Relaxed structures: P63/mmc Os(10-10) on P-6m2 MoP(10-11)

6 cells of Os(10-10) on 5 of MoP(10-11), with [0001] along [10-1-2]; the film is strained by −1.4% and −1.8% in the plane and +1.0% along its normal. The learned potential PET-MAD placed the film on the substrate, for up to three pairs of terminations. DFT then relaxed up to 6 Å on each side of the interface, with the rest of the substrate held and the rest of the film rigid, and the same atoms of each slab alone.

The interface (Mo30Os60P30), relaxed in r2SCAN+rVV10:
120
Lattice="0 8.4695 0 -8.073 4.2347 0 0 0 36" pbc="T T F"
P -0.002 1.174 6.557
P -4.846 5.409 6.557
P -1.617 5.409 6.557
P -6.461 9.643 6.557
P -3.232 9.643 6.557
Mo -6.46 3.618 7.067
Mo -3.231 3.618 7.067
Mo -0.002 3.618 7.067
Mo -4.846 7.853 7.067
Mo -1.617 7.853 7.067
P -4.847 2.971 8.697
P -1.617 2.971 8.697
P -6.461 7.205 8.697
P -3.232 7.205 8.697
P -0.003 7.205 8.697
Mo -0.002 1.138 9.058
Mo -4.846 5.373 9.058
Mo -1.617 5.373 9.058
Mo -6.46 9.608 9.058
Mo -3.231 9.608 9.058
P -6.461 4.771 10.79
P -3.232 4.771 10.79
P -0.003 4.771 10.79
P -4.847 9.005 10.79
P -1.617 9.005 10.79
Mo -4.845 2.959 11.148
Mo -1.616 2.959 11.148
Mo -6.46 7.194 11.148
Mo -3.23 7.194 11.148
Mo -0.001 7.194 11.148
P -3.227 2.377 12.902
P -0.002 2.373 12.886
P -4.849 6.607 12.887
P -1.62 6.61 12.902
P -6.46 10.839 12.903
Mo -6.462 4.789 13.227
Mo -3.237 4.793 13.236
Mo -0.011 4.8 13.238
Mo -4.838 9.035 13.24
Mo -1.612 9.031 13.238
P -4.85 4.209 14.976
P -1.625 4.223 14.992
P -6.465 8.457 14.973
P -3.227 8.452 14.998
P -8.071 12.677 14.981
Mo -0.023 2.396 15.317
Mo -4.83 6.632 15.315
Mo -1.6 6.645 15.349
Mo -6.457 10.881 15.347
Mo -3.244 2.412 15.352
P -6.46 5.984 16.967
P -1.657 1.706 17.088
P -3.193 5.949 17.079
P -8.04 10.232 17.19
P -4.882 10.228 17.189
Mo -4.837 4.244 17.447
Mo -1.52 4.188 17.431
Mo -6.463 8.428 17.396
Mo -3.335 8.422 17.43
Mo -0.013 8.474 17.451
Os -6.452 6.211 19.235
Os -6.457 10.582 19.165
Os -1.061 2.047 19.292
Os -3.728 2.085 19.255
Os -3.769 6.275 19.295
Os -1.105 6.318 19.262
Os -7.79 8.394 19.928
Os -5.119 8.394 19.919
Os -7.807 4.157 20.118
Os -5.101 4.155 20.116
Os -2.402 4.162 20.073
Os -2.433 8.396 20.073
Os -2.41 2.041 21.622
Os -7.787 6.293 21.614
Os -5.116 6.292 21.613
Os -2.42 6.274 21.626
Os -7.796 10.493 21.578
Os -5.103 10.492 21.575
Os -6.451 4.151 22.427
Os -3.775 4.162 22.423
Os -1.08 4.168 22.405
Os -6.451 8.404 22.389
Os -3.749 8.4 22.408
Os -1.054 8.396 22.424
Os -3.765 2.041 23.997
Os -1.069 2.047 24.002
Os -6.452 6.283 24.005
Os -3.763 6.282 24
Os -1.065 6.276 23.998
Os -6.452 10.506 23.997
Os -7.798 4.159 24.808
Os -5.107 4.159 24.808
Os -2.416 4.159 24.808
Os -7.798 8.394 24.808
Os -5.107 8.394 24.808
Os -2.416 8.394 24.808
Os -2.416 2.042 26.41
Os -7.798 6.276 26.41
Os -5.107 6.276 26.41
Os -2.416 6.276 26.41
Os -7.798 10.511 26.41
Os -5.107 10.511 26.41
Os -6.45 4.158 27.21
Os -3.76 4.158 27.21
Os -1.069 4.158 27.21
Os -6.45 8.393 27.21
Os -3.76 8.393 27.21
Os -1.069 8.393 27.21
Os -3.759 2.042 28.774
Os -1.068 2.042 28.774
Os -6.45 6.277 28.774
Os -3.759 6.277 28.774
Os -1.068 6.277 28.774
Os -6.45 10.511 28.774
Os -7.793 4.16 29.469
Os -5.102 4.16 29.469
Os -2.411 4.16 29.469
Os -7.793 8.395 29.469
Os -5.102 8.395 29.469
Os -2.411 8.395 29.469

The strained slab of P63/mmc Os(10-10) alone (Os60), relaxed in r2SCAN+rVV10:
60
Lattice="0 8.4695 0 -8.073 4.2347 0 0 0 24" pbc="T T F"
Os -3.765 2.039 6.899
Os -1.074 2.039 6.899
Os -6.456 6.274 6.899
Os -3.765 6.274 6.899
Os -1.074 6.274 6.899
Os -6.456 10.508 6.899
Os -7.802 4.156 7.619
Os -5.111 4.156 7.619
Os -2.42 4.156 7.619
Os -7.802 8.391 7.619
Os -5.111 8.391 7.619
Os -2.42 8.391 7.619
Os -2.42 2.039 9.203
Os -7.802 6.273 9.203
Os -5.111 6.273 9.203
Os -2.42 6.273 9.203
Os -7.802 10.508 9.203
Os -5.111 10.508 9.203
Os -6.456 4.156 9.998
Os -3.765 4.156 9.998
Os -1.074 4.156 9.998
Os -6.456 8.391 9.998
Os -3.765 8.391 9.998
Os -1.074 8.391 9.998
Os -3.765 2.039 11.592
Os -1.074 2.039 11.592
Os -6.456 6.274 11.592
Os -3.765 6.274 11.592
Os -1.074 6.274 11.592
Os -6.456 10.508 11.592
Os -7.802 4.156 12.397
Os -5.111 4.156 12.397
Os -2.42 4.156 12.397
Os -7.802 8.391 12.397
Os -5.111 8.391 12.397
Os -2.42 8.391 12.397
Os -2.42 2.039 14
Os -7.801 6.273 14
Os -5.111 6.273 14
Os -2.42 6.273 14
Os -7.801 10.508 14
Os -5.111 10.508 14
Os -6.454 4.155 14.799
Os -3.763 4.155 14.799
Os -1.072 4.155 14.799
Os -6.454 8.39 14.799
Os -3.763 8.39 14.799
Os -1.072 8.39 14.799
Os -3.763 2.039 16.363
Os -1.072 2.039 16.363
Os -6.454 6.274 16.363
Os -3.763 6.274 16.363
Os -1.072 6.274 16.363
Os -6.454 10.508 16.363
Os -7.797 4.157 17.058
Os -5.106 4.157 17.058
Os -2.415 4.157 17.058
Os -7.797 8.392 17.058
Os -5.106 8.392 17.058
Os -2.415 8.392 17.058
